Relaxed structures: Pm-3m TbMg(100) on Cmcm CrB(111)

7 cells of TbMg(100) on 6 of CrB(111), with [021] along [1-10]; the film is strained by +2.0% and −3.2% in the plane and +1.1% along its normal. The learned potential PET-MAD placed the film on the substrate, for up to three pairs of terminations. DFT then relaxed up to 6 Å on each side of the interface, with the rest of the substrate held and the rest of the film rigid, and the same atoms of each slab alone.

The interface (72 B, 72 Cr, 28 Mg and 28 Tb atoms), relaxed in r2SCAN+rVV10:
200
Lattice="-2.0561 8.0559 0 -11.2826 -4.0279 0 0 0 40.32" pbc="T T F"
B -10.783 -0.693 7.04
B -6.679 -0.693 7.04
B -2.576 -0.693 7.04
B -11.811 3.335 7.04
B -7.707 3.335 7.04
B -3.604 3.335 7.04
Cr -8.772 -0.149 7.354
Cr -4.668 -0.149 7.354
Cr -0.565 -0.149 7.354
Cr -9.8 3.879 7.354
Cr -5.696 3.879 7.354
Cr -1.593 3.879 7.354
B -7.725 -1.98 7.508
B -8.754 2.048 7.508
B -4.65 2.048 7.508
B -0.546 2.048 7.508
B -5.678 6.075 7.508
B -1.574 6.076 7.508
Cr -9.784 -2.641 7.637
Cr -10.812 1.387 7.637
Cr -6.708 1.387 7.637
Cr -2.605 1.387 7.637
Cr -7.736 5.415 7.637
Cr -3.633 5.415 7.637
B -8.71 -1.337 8.999
B -4.607 -1.337 8.999
B -9.738 2.691 8.999
B -5.635 2.691 8.999
B -1.531 2.691 8.999
B -2.559 6.719 8.999
Cr -10.79 -0.704 9.195
Cr -6.686 -0.704 9.195
Cr -2.583 -0.704 9.195
Cr -11.818 3.324 9.195
Cr -7.714 3.324 9.195
Cr -3.611 3.324 9.195
Cr -8.727 0.855 9.518
Cr -4.623 0.855 9.518
Cr -0.52 0.855 9.518
Cr -9.755 4.883 9.518
Cr -5.651 4.883 9.518
Cr -1.548 4.883 9.518
B -9.759 -2.553 9.715
B -10.787 1.475 9.715
B -6.684 1.475 9.715
B -2.58 1.475 9.715
B -7.712 5.503 9.715
B -3.608 5.503 9.715
B -10.78 -1.84 10.971
B -6.676 -1.84 10.971
B -11.808 2.188 10.971
B -7.704 2.188 10.971
B -3.601 2.188 10.971
B -4.629 6.216 10.971
Cr -8.728 -1.232 11.129
Cr -4.625 -1.232 11.129
Cr -9.756 2.796 11.129
Cr -5.653 2.796 11.129
Cr -1.549 2.796 11.129
Cr -2.577 6.824 11.129
Cr -10.784 0.34 11.53
Cr -6.68 0.34 11.53
Cr -2.576 0.34 11.53
Cr -11.812 4.368 11.53
Cr -7.708 4.368 11.53
Cr -3.605 4.368 11.53
B -8.732 0.946 11.69
B -4.628 0.946 11.69
B -0.525 0.945 11.69
B -9.76 4.973 11.69
B -5.656 4.973 11.69
B -1.553 4.973 11.69
B -8.727 -2.361 12.941
B -9.756 1.667 12.941
B -5.652 1.667 12.941
B -1.548 1.667 12.941
B -6.68 5.695 12.941
B -2.576 5.695 12.941
Cr -10.779 -1.755 13.1
Cr -6.676 -1.755 13.1
Cr -11.807 2.273 13.1
Cr -7.704 2.273 13.1
Cr -3.6 2.273 13.1
Cr -4.628 6.301 13.1
Cr -8.738 -0.17 13.522
Cr -4.636 -0.171 13.533
Cr -0.536 -0.177 13.531
Cr -1.563 3.848 13.518
Cr -9.767 3.856 13.541
Cr -5.665 3.851 13.528
B -10.787 0.427 13.667
B -6.686 0.438 13.678
B -2.581 0.429 13.681
B -11.817 4.45 13.682
B -7.713 4.46 13.683
B -3.608 4.45 13.671
B -10.777 -2.886 14.943
B -11.812 1.142 14.912
B -7.707 1.167 14.947
B -4.623 5.161 14.925
B -3.592 1.148 14.956
B -8.724 5.18 14.954
Cr -8.719 -2.268 15.101
Cr -1.542 1.74 15.112
Cr -9.767 1.765 15.105
Cr -5.653 1.755 15.121
Cr -6.67 5.779 15.113
Cr -2.578 5.77 15.099
Cr -10.771 -0.7 15.461
Cr -6.667 -0.695 15.453
Cr -2.563 -0.712 15.476
Cr -11.793 3.322 15.497
Cr -7.689 3.327 15.485
Cr -3.574 3.301 15.463
B -8.755 -0.052 15.645
B -1.564 3.921 15.649
B -4.635 -0.076 15.659
B -0.531 -0.098 15.671
B -5.659 3.926 15.669
B -9.769 3.953 15.682
Cr -11.796 1.225 16.938
Cr -10.745 -2.816 17.017
B -5.652 0.578 17.036
Cr -4.564 5.238 16.961
B -1.533 0.545 17.075
B -9.769 0.602 17.137
Cr -7.698 1.224 17.058
Cr -3.563 1.21 17.073
B -10.78 4.605 17.061
B -6.631 4.614 17.117
B -2.531 4.569 17.13
Cr -8.686 5.248 17.07
Cr -4.617 -1.268 17.301
Cr -8.708 -1.211 17.259
Cr -2.553 6.709 17.309
Cr -1.507 2.732 17.356
Cr -9.722 2.785 17.372
Cr -5.615 2.753 17.397
B -6.703 -0.719 17.596
B -7.684 3.334 17.584
B -3.623 3.328 17.575
B -10.756 -0.747 17.671
B -2.579 -0.736 17.708
B -11.816 3.355 17.811
Tb -8.683 -2.516 19.49
Tb -0.751 0.204 19.549
Tb -11.224 1.115 19.539
Tb -5.504 5.371 19.549
Tb -5.614 0.448 19.581
Tb -2.953 2.935 19.918
Tb -8.276 3.064 19.957
Mg -11.35 -1.58 21.726
Mg -8.524 0.385 21.686
Mg -2.693 5.525 21.713
Mg -8.13 5.87 21.721
Mg -3.175 0.05 21.776
Mg -5.629 2.905 21.79
Mg -11.219 3.493 21.796
Tb -5.869 0.362 23.65
Tb -11.26 0.932 23.632
Tb -2.883 2.694 23.578
Tb -8.38 3.196 23.595
Tb -5.435 5.518 23.599
Tb -8.758 -2.003 23.684
Tb -0.467 -0.139 23.694
Mg -11.499 -1.657 25.527
Mg -3.146 0.07 25.527
Mg -8.569 0.645 25.527
Mg -5.639 2.947 25.527
Mg -11.062 3.522 25.527
Mg -2.709 5.249 25.527
Mg -8.132 5.824 25.527
Tb -8.788 -1.944 27.441
Tb -5.858 0.357 27.441
Tb -11.28 0.933 27.441
Tb -2.928 2.659 27.441
Tb -8.351 3.234 27.441
Tb -5.421 5.536 27.441
Tb -2.491 7.838 27.441
Mg -11.496 -1.657 29.342
Mg -3.143 0.069 29.342
Mg -8.566 0.645 29.342
Mg -5.636 2.947 29.342
Mg -11.059 3.522 29.342
Mg -2.707 5.248 29.342
Mg -8.129 5.824 29.342
Tb -8.785 -1.946 31.278
Tb -5.855 0.356 31.278
Tb -11.278 0.931 31.278
Tb -2.925 2.657 31.278
Tb -8.348 3.233 31.278
Tb -5.418 5.534 31.278
Tb -2.489 7.836 31.278
Mg -11.494 -1.658 33.251
Mg -3.141 0.069 33.251
Mg -8.564 0.644 33.251
Mg -5.634 2.946 33.251
Mg -11.057 3.521 33.251
Mg -2.704 5.247 33.251
Mg -8.127 5.823 33.251

The strained slab of Pm-3m TbMg(100) alone (28 Mg and 28 Tb atoms), relaxed in r2SCAN+rVV10:
56
Lattice="-2.0561 8.0559 0 -11.2826 -4.0279 0 0 0 26.88" pbc="T T F"
Tb -8.806 -2.004 6.826
Tb -5.877 0.297 6.826
Tb -11.299 0.873 6.826
Tb -2.947 2.599 6.826
Tb -8.37 3.174 6.826
Tb -5.44 5.476 6.826
Tb -2.51 7.778 6.826
Mg -11.518 -1.717 8.637
Mg -3.165 0.01 8.637
Mg -8.588 0.585 8.637
Mg -5.658 2.887 8.637
Mg -11.081 3.462 8.637
Mg -2.728 5.188 8.637
Mg -8.151 5.764 8.637
Tb -8.807 -2.005 10.498
Tb -5.877 0.297 10.498
Tb -11.3 0.873 10.498
Tb -2.947 2.599 10.498
Tb -8.37 3.174 10.498
Tb -5.44 5.476 10.498
Tb -2.51 7.778 10.498
Mg -11.519 -1.717 12.43
Mg -3.166 0.01 12.43
Mg -8.589 0.585 12.43
Mg -5.659 2.887 12.43
Mg -11.082 3.462 12.43
Mg -2.729 5.188 12.43
Mg -8.152 5.764 12.43
Tb -8.807 -2.005 14.344
Tb -5.877 0.297 14.344
Tb -11.3 0.873 14.344
Tb -2.947 2.599 14.344
Tb -8.37 3.174 14.344
Tb -5.44 5.476 14.344
Tb -2.51 7.778 14.344
Mg -11.516 -1.717 16.245
Mg -3.163 0.009 16.245
Mg -8.586 0.585 16.245
Mg -5.656 2.886 16.245
Mg -11.079 3.462 16.245
Mg -2.726 5.188 16.245
Mg -8.149 5.763 16.245
Tb -8.805 -2.006 18.18
Tb -5.875 0.295 18.18
Tb -11.298 0.871 18.18
Tb -2.945 2.597 18.18
Tb -8.368 3.173 18.18
Tb -5.438 5.474 18.18
Tb -2.508 7.776 18.18
Mg -11.514 -1.718 20.154
Mg -3.161 0.008 20.154
Mg -8.584 0.584 20.154
Mg -5.654 2.885 20.154
Mg -11.077 3.461 20.154
Mg -2.724 5.187 20.154
Mg -8.147 5.763 20.154

The interface (72 B, 72 Cr, 28 Mg and 28 Tb atoms), relaxed in r2SCAN+rVV10:
200
Lattice="-2.0561 8.0559 0 -11.2826 -4.0279 0 0 0 38.4" pbc="T T F"
B -10.783 -0.693 6.527
B -6.679 -0.693 6.527
B -2.576 -0.693 6.527
B -11.811 3.335 6.527
B -7.707 3.335 6.527
B -3.604 3.335 6.527
Cr -8.772 -0.149 6.841
Cr -4.668 -0.149 6.841
Cr -0.565 -0.149 6.841
Cr -9.8 3.879 6.841
Cr -5.696 3.879 6.841
Cr -1.593 3.879 6.841
B -7.725 -1.98 6.996
B -8.754 2.048 6.996
B -4.65 2.048 6.996
B -0.546 2.048 6.996
B -5.678 6.075 6.996
B -1.574 6.076 6.996
Cr -9.784 -2.641 7.125
Cr -10.812 1.387 7.125
Cr -6.708 1.387 7.125
Cr -2.605 1.387 7.125
Cr -7.736 5.415 7.125
Cr -3.633 5.415 7.125
B -8.71 -1.337 8.486
B -4.607 -1.337 8.486
B -9.738 2.691 8.486
B -5.635 2.691 8.486
B -1.531 2.691 8.486
B -2.559 6.719 8.486
Cr -10.79 -0.704 8.682
Cr -6.686 -0.704 8.682
Cr -2.583 -0.704 8.682
Cr -11.818 3.324 8.682
Cr -7.714 3.324 8.682
Cr -3.611 3.324 8.682
Cr -8.727 0.855 9.006
Cr -4.623 0.855 9.006
Cr -0.52 0.855 9.006
Cr -9.755 4.883 9.006
Cr -5.651 4.883 9.006
Cr -1.548 4.883 9.006
B -9.759 -2.553 9.202
B -10.787 1.475 9.202
B -6.684 1.475 9.202
B -2.58 1.475 9.202
B -7.712 5.503 9.202
B -3.608 5.503 9.202
B -10.78 -1.84 10.458
B -6.676 -1.84 10.458
B -11.808 2.188 10.458
B -7.704 2.188 10.458
B -3.601 2.188 10.458
B -4.629 6.216 10.458
Cr -8.728 -1.232 10.617
Cr -4.625 -1.232 10.617
Cr -9.756 2.796 10.617
Cr -5.653 2.796 10.617
Cr -1.549 2.796 10.617
Cr -2.577 6.824 10.617
Cr -10.784 0.34 11.018
Cr -6.68 0.34 11.018
Cr -2.576 0.34 11.018
Cr -11.812 4.368 11.018
Cr -7.708 4.368 11.018
Cr -3.605 4.368 11.018
B -8.732 0.946 11.177
B -4.628 0.946 11.177
B -0.525 0.945 11.177
B -9.76 4.973 11.177
B -5.656 4.973 11.177
B -1.553 4.973 11.177
B -8.727 -2.361 12.428
B -9.756 1.667 12.428
B -5.652 1.667 12.428
B -1.548 1.667 12.428
B -6.68 5.695 12.428
B -2.576 5.695 12.428
Cr -10.779 -1.755 12.587
Cr -6.676 -1.755 12.587
Cr -11.807 2.273 12.587
Cr -7.704 2.273 12.587
Cr -3.6 2.273 12.587
Cr -4.628 6.301 12.587
Cr -8.739 -0.172 13.022
Cr -4.639 -0.174 13.015
Cr -0.531 -0.171 13.01
Cr -9.766 3.858 13.015
Cr -5.664 3.856 13.015
Cr -1.561 3.856 13.009
B -10.787 0.428 13.162
B -6.686 0.421 13.17
B -2.58 0.43 13.163
B -11.814 4.457 13.165
B -7.71 4.46 13.164
B -3.611 4.457 13.166
B -10.775 -2.869 14.425
B -11.809 1.151 14.416
B -7.705 1.151 14.427
B -3.596 1.152 14.424
B -8.725 5.179 14.428
B -4.631 5.184 14.428
Cr -8.728 -2.269 14.593
Cr -5.654 1.749 14.584
Cr -9.752 1.751 14.589
Cr -1.544 1.765 14.578
Cr -6.68 5.783 14.603
Cr -2.587 5.79 14.585
Cr -10.758 -0.69 14.968
Cr -6.668 -0.705 14.993
Cr -2.557 -0.7 14.955
Cr -11.79 3.322 14.963
Cr -7.685 3.329 14.951
Cr -3.595 3.33 14.973
B -4.629 -0.094 15.15
B -0.523 -0.084 15.136
B -9.76 3.93 15.134
B -1.568 3.934 15.139
B -8.734 -0.071 15.172
B -5.664 3.964 15.151
B -1.55 0.596 16.421
Cr -10.756 -2.785 16.521
B -5.62 0.572 16.524
Cr -11.799 1.242 16.468
Cr -3.574 1.235 16.497
Cr -7.653 1.257 16.513
B -10.783 4.588 16.464
B -2.58 4.619 16.483
Cr -8.701 5.231 16.515
Cr -4.599 5.27 16.536
B -9.719 0.627 16.623
B -6.645 4.621 16.632
Cr -8.718 -1.294 16.825
Cr -5.648 2.73 16.758
Cr -2.55 6.842 16.837
Cr -4.587 -1.265 16.856
Cr -9.706 2.782 16.854
Cr -1.514 2.835 16.88
B -10.79 -0.614 17.094
B -7.69 3.344 17.132
B -6.662 -0.661 17.182
B -2.576 -0.704 17.151
B -11.792 3.301 17.163
B -3.616 3.32 17.205
Mg -1.657 0.828 18.587
Mg -10.657 4.659 18.722
Mg -2.643 5.066 18.707
Mg -8.28 0.234 18.876
Mg -5.357 4.03 18.864
Mg -6.008 -1.991 19.044
Mg -10.805 -1.526 19.15
Tb -5.173 0.933 19.092
Tb -11.066 1.535 19.261
Tb -8.096 3.159 19.757
Tb -4.959 6.595 19.982
Tb -2.557 2.768 20.642
Tb -13.199 3.954 20.827
Tb -8.399 -1.703 21.155
Mg -5.434 3.354 22.036
Mg -7.48 6.013 22.113
Mg -8.217 1.133 22.218
Mg -10.403 3.492 22.225
Mg -2.343 5.383 22.323
Mg -11.204 -1.187 22.358
Mg -2.819 0.311 22.488
Tb -8.398 -1.665 24.309
Tb -0.045 0.061 24.309
Tb -5.468 0.637 24.309
Tb -10.891 1.212 24.309
Tb -2.538 2.938 24.309
Tb -7.961 3.514 24.309
Tb -5.031 5.816 24.309
Mg -5.687 -1.953 26.224
Mg -11.109 -1.377 26.224
Mg -2.757 0.349 26.224
Mg -8.18 0.924 26.224
Mg -5.25 3.226 26.224
Mg -10.672 3.802 26.224
Mg -2.32 5.528 26.224
Tb -8.397 -1.665 28.144
Tb -0.044 0.061 28.144
Tb -5.467 0.637 28.144
Tb -10.89 1.212 28.144
Tb -2.537 2.938 28.144
Tb -7.96 3.514 28.144
Tb -5.03 5.815 28.144
Mg -5.683 -1.952 30.064
Mg -11.105 -1.376 30.064
Mg -2.753 0.35 30.064
Mg -8.176 0.925 30.064
Mg -5.246 3.227 30.064
Mg -10.669 3.802 30.064
Mg -2.316 5.529 30.064
Tb -8.394 -1.666 31.926
Tb -0.041 0.06 31.926
Tb -5.464 0.635 31.926
Tb -10.887 1.211 31.926
Tb -2.534 2.937 31.926
Tb -7.957 3.513 31.926
Tb -5.027 5.814 31.926

The strained slab of Pm-3m TbMg(100) alone (28 Mg and 28 Tb atoms), relaxed in r2SCAN+rVV10:
56
Lattice="-2.0561 8.0559 0 -11.2826 -4.0279 0 0 0 26.88" pbc="T T F"
Mg -5.694 -1.902 6.676
Mg -11.117 -1.326 6.676
Mg -2.764 0.4 6.676
Mg -8.187 0.975 6.676
Mg -5.257 3.277 6.676
Mg -10.68 3.852 6.676
Mg -2.327 5.579 6.676
Tb -8.406 -1.614 8.718
Tb -0.053 0.112 8.718
Tb -5.476 0.688 8.718
Tb -10.899 1.263 8.718
Tb -2.546 2.989 8.718
Tb -7.969 3.565 8.718
Tb -5.039 5.867 8.718
Mg -5.695 -1.902 10.637
Mg -11.118 -1.326 10.637
Mg -2.765 0.4 10.637
Mg -8.188 0.976 10.637
Mg -5.258 3.277 10.637
Mg -10.681 3.853 10.637
Mg -2.328 5.579 10.637
Tb -8.407 -1.614 12.537
Tb -0.055 0.112 12.537
Tb -5.477 0.688 12.537
Tb -10.9 1.263 12.537
Tb -2.548 2.99 12.537
Tb -7.971 3.565 12.537
Tb -5.041 5.867 12.537
Mg -5.696 -1.901 14.451
Mg -11.119 -1.326 14.451
Mg -2.766 0.4 14.451
Mg -8.189 0.976 14.451
Mg -5.259 3.277 14.451
Mg -10.682 3.853 14.451
Mg -2.329 5.579 14.451
Tb -8.406 -1.614 16.371
Tb -0.054 0.112 16.371
Tb -5.477 0.688 16.371
Tb -10.899 1.263 16.371
Tb -2.547 2.989 16.371
Tb -7.97 3.565 16.371
Tb -5.04 5.866 16.371
Mg -5.692 -1.901 18.292
Mg -11.115 -1.325 18.292
Mg -2.762 0.401 18.292
Mg -8.185 0.976 18.292
Mg -5.255 3.278 18.292
Mg -10.678 3.853 18.292
Mg -2.325 5.58 18.292
Tb -8.403 -1.615 20.154
Tb -0.05 0.111 20.154
Tb -5.473 0.687 20.154
Tb -10.896 1.262 20.154
Tb -2.543 2.988 20.154
Tb -7.966 3.564 20.154
Tb -5.036 5.865 20.154
